Relaxed structures from a DFT study of ClF3 adsorbed on Mo(110), with half a layer of O in threefold hollows (2×1)

They can include metastable forms and reference structures, such as a clean host or a free molecule. Learned potentials proposed many of the starting structures, and made any amorphous part.

A slab (ClF3Mo64O8), relaxed in r2SCAN+rVV10 with the first 32 atoms held:
76
Lattice="10.8912 0 0 -3.6304 10.2683 0 0 0 29" pbc="T T F"
Mo 0.908 1.284 5
Mo 3.63 1.284 5
Mo 6.353 1.284 5
Mo 9.076 1.284 5
Mo 0 3.851 5
Mo 2.723 3.851 5
Mo 5.446 3.851 5
Mo 8.168 3.851 5
Mo -0.908 6.418 5
Mo 1.815 6.418 5
Mo 4.538 6.418 5
Mo 7.261 6.418 5
Mo -1.815 8.985 5
Mo 0.908 8.985 5
Mo 3.63 8.985 5
Mo 6.353 8.985 5
Mo 0 0 7.223
Mo 2.723 0 7.223
Mo 5.446 0 7.223
Mo 8.168 0 7.223
Mo -0.908 2.567 7.223
Mo 1.815 2.567 7.223
Mo 4.538 2.567 7.223
Mo 7.261 2.567 7.223
Mo -1.815 5.134 7.223
Mo 0.908 5.134 7.223
Mo 3.63 5.134 7.223
Mo 6.353 5.134 7.223
Mo -2.723 7.701 7.223
Mo 0 7.701 7.223
Mo 2.723 7.701 7.223
Mo 5.446 7.701 7.223
Mo 9.057 1.295 9.403
Mo 8.151 3.866 9.412
Mo 7.24 6.431 9.409
Mo 0.892 9 9.446
Mo 6.335 8.998 9.41
Mo 0.89 1.282 9.459
Mo 3.614 1.302 9.468
Mo 6.332 1.304 9.494
Mo -0.007 3.851 9.465
Mo 2.713 3.86 9.461
Mo 5.428 3.866 9.5
Mo -0.923 6.418 9.461
Mo 1.81 6.431 9.455
Mo 4.523 6.435 9.491
Mo -1.83 8.987 9.462
Mo 3.62 9 9.48
Mo 10.786 0.119 11.604
Mo 9.869 2.659 11.607
Mo 8.964 5.259 11.604
Mo 8.065 7.808 11.61
Mo 2.659 0.037 11.682
Mo 5.358 0.014 11.674
Mo 7.291 2.517 11.664
Mo 1.77 2.616 11.72
Mo 4.452 2.631 11.734
Mo 3.529 5.15 11.715
Mo 6.373 5.096 11.668
Mo 0.847 5.166 11.674
Mo -0.061 7.735 11.672
Mo 5.463 7.659 11.665
Mo 2.621 7.776 11.682
Mo 4.553 10.226 11.66
O 1.256 0.94 12.826
O 6.832 0.897 12.815
O 0.304 3.529 12.806
O 5.992 3.475 12.839
O 5.036 6.05 12.825
O -0.533 6.091 12.809
O 4.122 8.61 12.823
O -1.451 8.653 12.812
F 2.365 6.186 13.143
F 4.168 0.852 13.158
F 1.422 8.639 13.168
Cl 3.197 3.483 13.67

A slab (ClF3Mo64O8), relaxed in r2SCAN+rVV10 with the first 32 atoms held:
76
Lattice="10.8912 0 0 -3.6304 10.2683 0 0 0 29" pbc="T T F"
Mo 0.908 1.284 5
Mo 3.63 1.284 5
Mo 6.353 1.284 5
Mo 9.076 1.284 5
Mo 0 3.851 5
Mo 2.723 3.851 5
Mo 5.446 3.851 5
Mo 8.168 3.851 5
Mo -0.908 6.418 5
Mo 1.815 6.418 5
Mo 4.538 6.418 5
Mo 7.261 6.418 5
Mo -1.815 8.985 5
Mo 0.908 8.985 5
Mo 3.63 8.985 5
Mo 6.353 8.985 5
Mo 0 0 7.223
Mo 2.723 0 7.223
Mo 5.446 0 7.223
Mo 8.168 0 7.223
Mo -0.908 2.567 7.223
Mo 1.815 2.567 7.223
Mo 4.538 2.567 7.223
Mo 7.261 2.567 7.223
Mo -1.815 5.134 7.223
Mo 0.908 5.134 7.223
Mo 3.63 5.134 7.223
Mo 6.353 5.134 7.223
Mo -2.723 7.701 7.223
Mo 0 7.701 7.223
Mo 2.723 7.701 7.223
Mo 5.446 7.701 7.223
Mo 3.614 1.302 9.42
Mo 9.05 1.3 9.42
Mo 2.704 3.861 9.404
Mo 1.809 6.434 9.444
Mo 0.881 8.996 9.407
Mo 0.9 1.304 9.471
Mo 6.332 1.285 9.462
Mo 5.431 3.848 9.455
Mo -0.028 3.861 9.486
Mo 8.158 3.864 9.472
Mo -0.929 6.434 9.491
Mo 4.529 6.422 9.483
Mo 7.249 6.421 9.455
Mo -1.831 9.001 9.489
Mo 3.614 8.999 9.473
Mo 6.353 9.005 9.454
Mo 8.106 0.008 11.646
Mo 5.337 0.061 11.619
Mo 4.441 2.727 11.608
Mo 3.57 5.155 11.64
Mo -0.028 7.718 11.646
Mo 10.723 0.157 11.671
Mo 9.918 2.543 11.67
Mo 1.825 2.552 11.664
Mo 7.233 2.571 11.691
Mo 0.893 5.11 11.657
Mo 6.33 5.171 11.717
Mo 9.027 5.256 11.717
Mo 5.389 7.711 11.658
Mo 8.053 7.7 11.712
Mo 2.558 7.861 11.652
Mo -0.903 10.251 11.671
O 1.349 0.936 12.809
O 6.708 0.916 12.806
O 0.446 3.469 12.812
O 5.835 3.481 12.834
O -0.369 6.096 12.834
O 4.907 6.079 12.804
O -1.362 8.648 12.815
O 4.042 8.671 12.805
F 2.353 6.062 13.084
F 6.896 8.803 13.117
F 8.693 3.2 13.207
Cl 7.742 5.98 13.68

A slab (ClF3Mo64O8), relaxed in r2SCAN+rVV10 with the first 32 atoms held:
76
Lattice="10.8912 0 0 -3.6304 10.2683 0 0 0 29" pbc="T T F"
Mo 0.908 1.284 5
Mo 3.63 1.284 5
Mo 6.353 1.284 5
Mo 9.076 1.284 5
Mo 0 3.851 5
Mo 2.723 3.851 5
Mo 5.446 3.851 5
Mo 8.168 3.851 5
Mo -0.908 6.418 5
Mo 1.815 6.418 5
Mo 4.538 6.418 5
Mo 7.261 6.418 5
Mo -1.815 8.985 5
Mo 0.908 8.985 5
Mo 3.63 8.985 5
Mo 6.353 8.985 5
Mo 0 0 7.223
Mo 2.723 0 7.223
Mo 5.446 0 7.223
Mo 8.168 0 7.223
Mo -0.908 2.567 7.223
Mo 1.815 2.567 7.223
Mo 4.538 2.567 7.223
Mo 7.261 2.567 7.223
Mo -1.815 5.134 7.223
Mo 0.908 5.134 7.223
Mo 3.63 5.134 7.223
Mo 6.353 5.134 7.223
Mo -2.723 7.701 7.223
Mo 0 7.701 7.223
Mo 2.723 7.701 7.223
Mo 5.446 7.701 7.223
Mo 3.611 1.291 9.412
Mo 2.714 3.866 9.442
Mo 1.794 6.43 9.416
Mo 0.888 9.006 9.421
Mo 6.323 9.002 9.422
Mo 0.873 1.299 9.477
Mo 6.352 1.279 9.453
Mo 9.063 1.301 9.475
Mo -0.014 3.861 9.488
Mo 5.444 3.855 9.485
Mo 8.153 3.853 9.454
Mo -0.926 6.438 9.491
Mo 4.519 6.431 9.467
Mo 7.264 6.44 9.454
Mo -1.825 9.012 9.47
Mo 3.605 8.985 9.464
Mo 5.354 0.143 11.615
Mo 4.47 2.573 11.595
Mo 0.859 5.171 11.633
Mo 5.365 7.697 11.64
Mo 2.608 7.77 11.623
Mo 8.125 0.01 11.692
Mo 1.848 2.556 11.713
Mo 7.252 2.602 11.725
Mo -0.953 2.72 11.705
Mo 8.97 5.148 11.707
Mo 3.464 5.239 11.674
Mo 6.312 5.174 11.659
Mo -0.003 7.692 11.668
Mo 7.996 7.877 11.674
Mo 7.177 10.238 11.67
Mo -0.908 10.254 11.666
O 1.333 0.911 12.805
O 6.732 0.926 12.843
O 0.533 3.545 12.836
O 3.243 3.542 12.813
O -0.457 6.095 12.822
O 4.976 6.092 12.811
O -1.384 8.641 12.812
O 3.997 8.618 12.805
F 5.85 3.496 13.037
F 7.778 6.224 13.105
F 9.572 0.56 13.221
Cl 8.657 3.395 13.694

A slab (ClF3Mo64O8), relaxed in r2SCAN+rVV10 with the first 32 atoms held:
76
Lattice="10.8912 0 0 -3.6304 10.2683 0 0 0 29" pbc="T T F"
Mo 0.908 1.284 5
Mo 3.63 1.284 5
Mo 6.353 1.284 5
Mo 9.076 1.284 5
Mo 0 3.851 5
Mo 2.723 3.851 5
Mo 5.446 3.851 5
Mo 8.168 3.851 5
Mo -0.908 6.418 5
Mo 1.815 6.418 5
Mo 4.538 6.418 5
Mo 7.261 6.418 5
Mo -1.815 8.985 5
Mo 0.908 8.985 5
Mo 3.63 8.985 5
Mo 6.353 8.985 5
Mo 0 0 7.223
Mo 2.723 0 7.223
Mo 5.446 0 7.223
Mo 8.168 0 7.223
Mo -0.908 2.567 7.223
Mo 1.815 2.567 7.223
Mo 4.538 2.567 7.223
Mo 7.261 2.567 7.223
Mo -1.815 5.134 7.223
Mo 0.908 5.134 7.223
Mo 3.63 5.134 7.223
Mo 6.353 5.134 7.223
Mo -2.723 7.701 7.223
Mo 0 7.701 7.223
Mo 2.723 7.701 7.223
Mo 5.446 7.701 7.223
Mo 3.612 1.297 9.416
Mo 9.052 1.303 9.43
Mo 2.706 3.857 9.4
Mo 1.801 6.434 9.419
Mo 0.884 9 9.414
Mo 0.902 1.303 9.47
Mo 6.332 1.287 9.465
Mo -0.018 3.866 9.498
Mo 5.427 3.851 9.459
Mo 8.152 3.87 9.482
Mo -0.924 6.438 9.5
Mo 4.534 6.419 9.466
Mo 7.247 6.424 9.463
Mo -1.829 9.006 9.49
Mo 3.62 8.994 9.469
Mo 6.354 9.001 9.453
Mo 5.328 0.096 11.622
Mo 4.448 2.68 11.604
Mo 3.533 5.217 11.602
Mo 2.607 7.804 11.614
Mo 8.111 0.021 11.65
Mo 10.735 0.139 11.666
Mo 1.839 2.535 11.668
Mo 9.923 2.543 11.667
Mo 7.23 2.587 11.703
Mo 0.94 5.092 11.668
Mo 6.318 5.163 11.746
Mo 9.004 5.262 11.729
Mo 0.023 7.674 11.672
Mo 5.394 7.723 11.669
Mo 8.083 7.708 11.714
Mo -0.904 10.219 11.674
O 1.353 0.921 12.807
O 6.729 0.928 12.807
O 0.453 3.465 12.796
O 5.792 3.485 12.822
O -0.344 6.055 12.848
O 4.839 6.101 12.805
O -1.33 8.613 12.829
O 4.002 8.674 12.786
F 6.899 8.783 13.118
F 8.706 3.236 13.179
Cl 7.698 5.976 13.621
F 7.142 4.79 15.172

A slab (ClF3Mo64O8), relaxed in r2SCAN+rVV10 with the first 32 atoms held:
76
Lattice="10.8912 0 0 -3.6304 10.2683 0 0 0 29" pbc="T T F"
Mo 0.908 1.284 5
Mo 3.63 1.284 5
Mo 6.353 1.284 5
Mo 9.076 1.284 5
Mo 0 3.851 5
Mo 2.723 3.851 5
Mo 5.446 3.851 5
Mo 8.168 3.851 5
Mo -0.908 6.418 5
Mo 1.815 6.418 5
Mo 4.538 6.418 5
Mo 7.261 6.418 5
Mo -1.815 8.985 5
Mo 0.908 8.985 5
Mo 3.63 8.985 5
Mo 6.353 8.985 5
Mo 0 0 7.223
Mo 2.723 0 7.223
Mo 5.446 0 7.223
Mo 8.168 0 7.223
Mo -0.908 2.567 7.223
Mo 1.815 2.567 7.223
Mo 4.538 2.567 7.223
Mo 7.261 2.567 7.223
Mo -1.815 5.134 7.223
Mo 0.908 5.134 7.223
Mo 3.63 5.134 7.223
Mo 6.353 5.134 7.223
Mo -2.723 7.701 7.223
Mo 0 7.701 7.223
Mo 2.723 7.701 7.223
Mo 5.446 7.701 7.223
Mo 3.611 1.295 9.404
Mo 2.717 3.868 9.444
Mo 1.788 6.43 9.407
Mo 0.893 9.004 9.421
Mo 6.328 9.001 9.42
Mo 0.88 1.294 9.485
Mo 6.339 1.281 9.454
Mo 9.065 1.298 9.472
Mo -0.022 3.868 9.492
Mo 5.437 3.855 9.483
Mo 8.157 3.855 9.456
Mo -0.924 6.435 9.489
Mo 4.521 6.433 9.473
Mo 7.261 6.438 9.455
Mo -1.823 9.006 9.47
Mo 3.61 8.987 9.462
Mo 5.349 0.161 11.608
Mo 4.477 2.588 11.641
Mo 0.879 5.149 11.646
Mo 5.384 7.711 11.647
Mo 2.614 7.761 11.62
Mo 8.14 0.005 11.69
Mo 1.8 2.543 11.658
Mo 7.236 2.606 11.716
Mo 9.932 2.687 11.721
Mo 6.295 5.146 11.657
Mo 8.96 5.134 11.713
Mo 3.465 5.294 11.653
Mo 0.005 7.682 11.671
Mo 8.001 7.858 11.671
Mo 7.197 10.247 11.666
Mo -0.897 10.252 11.663
O 1.357 0.9 12.811
O 6.744 0.916 12.833
O 0.538 3.527 12.836
O 5.814 3.513 12.804
O -0.454 6.08 12.816
O 4.948 6.106 12.805
O -1.373 8.636 12.808
O 3.984 8.62 12.806
F 3.259 3.493 13.085
F 7.804 6.238 13.118
F 9.608 0.665 13.195
Cl 8.647 3.42 13.68

A slab (ClF3Mo64O8), relaxed in r2SCAN+rVV10 with the first 32 atoms held:
76
Lattice="10.8912 0 0 -3.6304 10.2683 0 0 0 29" pbc="T T F"
Mo 0.908 1.284 5
Mo 3.63 1.284 5
Mo 6.353 1.284 5
Mo 9.076 1.284 5
Mo 0 3.851 5
Mo 2.723 3.851 5
Mo 5.446 3.851 5
Mo 8.168 3.851 5
Mo -0.908 6.418 5
Mo 1.815 6.418 5
Mo 4.538 6.418 5
Mo 7.261 6.418 5
Mo -1.815 8.985 5
Mo 0.908 8.985 5
Mo 3.63 8.985 5
Mo 6.353 8.985 5
Mo 0 0 7.223
Mo 2.723 0 7.223
Mo 5.446 0 7.223
Mo 8.168 0 7.223
Mo -0.908 2.567 7.223
Mo 1.815 2.567 7.223
Mo 4.538 2.567 7.223
Mo 7.261 2.567 7.223
Mo -1.815 5.134 7.223
Mo 0.908 5.134 7.223
Mo 3.63 5.134 7.223
Mo 6.353 5.134 7.223
Mo -2.723 7.701 7.223
Mo 0 7.701 7.223
Mo 2.723 7.701 7.223
Mo 5.446 7.701 7.223
Mo 3.609 1.301 9.427
Mo 9.06 1.301 9.425
Mo 2.706 3.865 9.416
Mo 8.15 3.868 9.439
Mo 1.799 6.429 9.419
Mo 0.887 9.001 9.426
Mo 6.34 8.999 9.44
Mo 0.903 1.297 9.48
Mo 6.344 1.292 9.48
Mo 5.433 3.848 9.47
Mo -0.007 3.86 9.482
Mo -0.928 6.43 9.501
Mo 4.53 6.418 9.466
Mo 7.246 6.431 9.456
Mo -1.832 8.997 9.502
Mo 3.622 8.994 9.472
Mo 5.32 0.081 11.635
Mo 10.754 0.075 11.648
Mo 9.88 2.639 11.637
Mo 4.433 2.675 11.623
Mo 3.542 5.235 11.612
Mo 2.61 7.79 11.615
Mo 8.15 0.013 11.671
Mo 1.837 2.528 11.69
Mo 7.267 2.56 11.692
Mo 0.935 5.101 11.681
Mo 6.337 5.133 11.694
Mo 9.006 5.174 11.663
Mo 0.014 7.667 11.681
Mo 5.405 7.709 11.673
Mo 8.064 7.76 11.691
Mo -0.898 10.229 11.688
O 1.315 0.919 12.807
O 6.72 0.939 12.798
O 0.402 3.47 12.803
O 5.851 3.482 12.818
O -0.435 6.037 12.815
O 4.927 6.069 12.815
O -1.339 8.618 12.831
O 4.001 8.663 12.789
F 7.81 5.986 13.185
F 6.89 8.676 13.202
Cl 7.535 8.587 15.651
F -2.985 8.524 17.253

A slab (ClF3Mo64O8), relaxed in r2SCAN+rVV10 with the first 32 atoms held:
76
Lattice="10.8912 0 0 -3.6304 10.2683 0 0 0 29" pbc="T T F"
Mo 0.908 1.284 5
Mo 3.63 1.284 5
Mo 6.353 1.284 5
Mo 9.076 1.284 5
Mo 0 3.851 5
Mo 2.723 3.851 5
Mo 5.446 3.851 5
Mo 8.168 3.851 5
Mo -0.908 6.418 5
Mo 1.815 6.418 5
Mo 4.538 6.418 5
Mo 7.261 6.418 5
Mo -1.815 8.985 5
Mo 0.908 8.985 5
Mo 3.63 8.985 5
Mo 6.353 8.985 5
Mo 0 0 7.223
Mo 2.723 0 7.223
Mo 5.446 0 7.223
Mo 8.168 0 7.223
Mo -0.908 2.567 7.223
Mo 1.815 2.567 7.223
Mo 4.538 2.567 7.223
Mo 7.261 2.567 7.223
Mo -1.815 5.134 7.223
Mo 0.908 5.134 7.223
Mo 3.63 5.134 7.223
Mo 6.353 5.134 7.223
Mo -2.723 7.701 7.223
Mo 0 7.701 7.223
Mo 2.723 7.701 7.223
Mo 5.446 7.701 7.223
Mo 3.616 1.3 9.421
Mo 2.696 3.863 9.415
Mo 1.798 6.432 9.417
Mo 7.237 6.436 9.428
Mo 0.889 8.992 9.4
Mo 0.884 1.3 9.507
Mo 6.345 1.285 9.466
Mo 9.065 1.292 9.463
Mo -0.014 3.868 9.49
Mo 5.431 3.859 9.47
Mo 8.168 3.864 9.454
Mo -0.914 6.435 9.467
Mo 4.515 6.419 9.466
Mo -1.835 8.999 9.497
Mo 3.612 8.985 9.461
Mo 6.336 9 9.474
Mo 5.35 0.081 11.611
Mo 4.414 2.673 11.613
Mo 3.512 5.225 11.622
Mo 2.633 7.826 11.605
Mo 8.121 0.015 11.71
Mo 10.807 0.095 11.736
Mo 1.829 2.538 11.677
Mo 7.204 2.585 11.668
Mo 9.88 2.562 11.735
Mo 0.916 5.09 11.67
Mo 6.296 5.154 11.652
Mo 8.918 5.272 11.661
Mo 0.029 7.67 11.664
Mo 5.418 7.717 11.699
Mo 8.107 7.679 11.665
Mo -0.874 10.225 11.661
O 1.464 0.912 12.827
O 6.662 0.958 12.812
O 0.476 3.499 12.812
O 5.815 3.537 12.785
O -0.465 6.057 12.799
O 4.91 6.06 12.809
O -1.357 8.596 12.791
O 4.005 8.623 12.833
F 8.696 3.673 13.114
F 6.903 8.427 13.181
Cl 9.559 0.934 13.608
F -0.203 1.697 15.146

A slab (ClF3Mo64O8), relaxed in rev-vdW-DF2 with the first 32 atoms held:
76
Lattice="10.9054 0 0 -3.6351 10.2817 0 0 0 29.0377" pbc="T T F"
Mo 0.909 1.286 5.007
Mo 3.635 1.286 5.007
Mo 6.361 1.286 5.007
Mo 9.088 1.286 5.007
Mo 0 3.856 5.007
Mo 2.727 3.856 5.007
Mo 5.453 3.856 5.007
Mo 8.179 3.856 5.007
Mo -0.909 6.426 5.007
Mo 1.817 6.426 5.007
Mo 4.544 6.426 5.007
Mo 7.27 6.426 5.007
Mo -1.817 8.997 5.007
Mo 0.909 8.997 5.007
Mo 3.635 8.997 5.007
Mo 6.361 8.997 5.007
Mo 0 0 7.232
Mo 2.727 0 7.232
Mo 5.453 0 7.232
Mo 8.179 0 7.232
Mo -0.909 2.57 7.232
Mo 1.817 2.57 7.232
Mo 4.544 2.57 7.232
Mo 7.27 2.57 7.232
Mo -1.817 5.141 7.232
Mo 0.909 5.141 7.232
Mo 3.635 5.141 7.232
Mo 6.361 5.141 7.232
Mo -2.727 7.711 7.232
Mo 0 7.711 7.232
Mo 2.727 7.711 7.232
Mo 5.453 7.711 7.232
Mo 3.609 1.308 9.425
Mo 2.697 3.871 9.436
Mo 8.151 3.881 9.44
Mo 1.809 6.434 9.439
Mo 0.898 9.013 9.431
Mo 0.889 1.299 9.506
Mo 6.351 1.292 9.478
Mo 9.086 1.301 9.459
Mo -0.023 3.877 9.463
Mo 5.442 3.853 9.469
Mo -0.929 6.441 9.509
Mo 4.533 6.429 9.503
Mo 7.254 6.436 9.488
Mo -1.833 9.021 9.498
Mo 3.63 8.997 9.467
Mo 6.343 9.005 9.466
Mo 5.324 0.079 11.617
Mo 7.187 2.575 11.648
Mo 4.415 2.692 11.634
Mo 3.549 5.167 11.613
Mo -0.03 7.727 11.648
Mo 2.731 0.015 11.676
Mo 10.795 0.012 11.716
Mo 1.798 2.551 11.685
Mo 9.838 2.757 11.667
Mo 0.899 5.146 11.73
Mo 9.005 5.128 11.728
Mo 6.351 5.17 11.726
Mo 2.598 7.815 11.683
Mo 5.435 7.775 11.743
Mo 8.122 7.849 11.686
Mo 4.465 10.268 11.686
O 1.363 0.945 12.834
O 6.727 0.95 12.804
O 5.835 3.491 12.834
O -0.506 6.105 12.836
O 2.303 6.116 12.843
O 0.436 3.504 12.853
O -1.285 8.683 12.856
O 4.004 8.666 12.87
F 9.59 1.088 13.112
F 4.984 6.034 13.088
F 7.74 5.495 13.33
Cl 6.856 8.495 13.706

A slab (ClF3Mo64O8), relaxed in vdW-DF2 with the first 32 atoms held:
76
Lattice="11.1831 0 0 -3.7277 10.5435 0 0 0 29.7772" pbc="T T F"
Mo 0.932 1.318 5.134
Mo 3.727 1.318 5.134
Mo 6.523 1.318 5.134
Mo 9.319 1.318 5.134
Mo 0 3.954 5.134
Mo 2.796 3.954 5.134
Mo 5.592 3.954 5.134
Mo 8.387 3.954 5.134
Mo -0.932 6.59 5.134
Mo 1.864 6.59 5.134
Mo 4.66 6.59 5.134
Mo 7.456 6.59 5.134
Mo -1.864 9.226 5.134
Mo 0.932 9.226 5.134
Mo 3.727 9.226 5.134
Mo 6.523 9.226 5.134
Mo 0 0 7.417
Mo 2.796 0 7.417
Mo 5.592 0 7.417
Mo 8.387 0 7.417
Mo -0.932 2.636 7.417
Mo 1.864 2.636 7.417
Mo 4.66 2.636 7.417
Mo 7.456 2.636 7.417
Mo -1.864 5.272 7.417
Mo 0.932 5.272 7.417
Mo 3.727 5.272 7.417
Mo 6.523 5.272 7.417
Mo -2.796 7.907 7.417
Mo 0 7.907 7.417
Mo 2.796 7.907 7.417
Mo 5.592 7.907 7.417
Mo 0.911 1.326 9.75
Mo 3.708 1.345 9.666
Mo 6.516 1.327 9.722
Mo 9.321 1.334 9.701
Mo -0.025 3.979 9.707
Mo 2.763 3.965 9.673
Mo 5.585 3.953 9.711
Mo 8.358 3.978 9.678
Mo 1.855 6.601 9.682
Mo 7.442 6.604 9.745
Mo 0.92 9.243 9.667
Mo 3.728 9.224 9.715
Mo 6.502 9.227 9.704
Mo -1.87 9.253 9.732
Mo -0.954 6.611 9.758
Mo 4.649 6.59 9.758
Mo 5.46 0.065 11.916
Mo 7.383 2.623 11.943
Mo 4.514 2.772 11.93
Mo 3.629 5.274 11.907
Mo -0.027 7.92 11.947
Mo 2.831 0.011 11.969
Mo 1.866 2.613 11.985
Mo 10.068 2.856 11.967
Mo 9.235 5.239 12.032
Mo 0.934 5.271 12.035
Mo 6.518 5.281 12.025
Mo 2.634 8.032 11.981
Mo 8.297 8.091 12.014
Mo 4.594 10.5 11.979
Mo 7.355 10.538 11.986
Mo 5.606 7.963 12.066
O 1.398 0.958 13.111
O 6.902 0.957 13.095
O 5.985 3.55 13.136
O -0.529 6.258 13.136
O 2.367 6.27 13.142
O 0.455 3.589 13.15
O -1.311 8.913 13.166
O 4.11 8.865 13.17
F 9.863 1.1 13.412
F 5.088 6.159 13.389
F 7.937 5.587 13.662
Cl 7.019 8.557 14.166
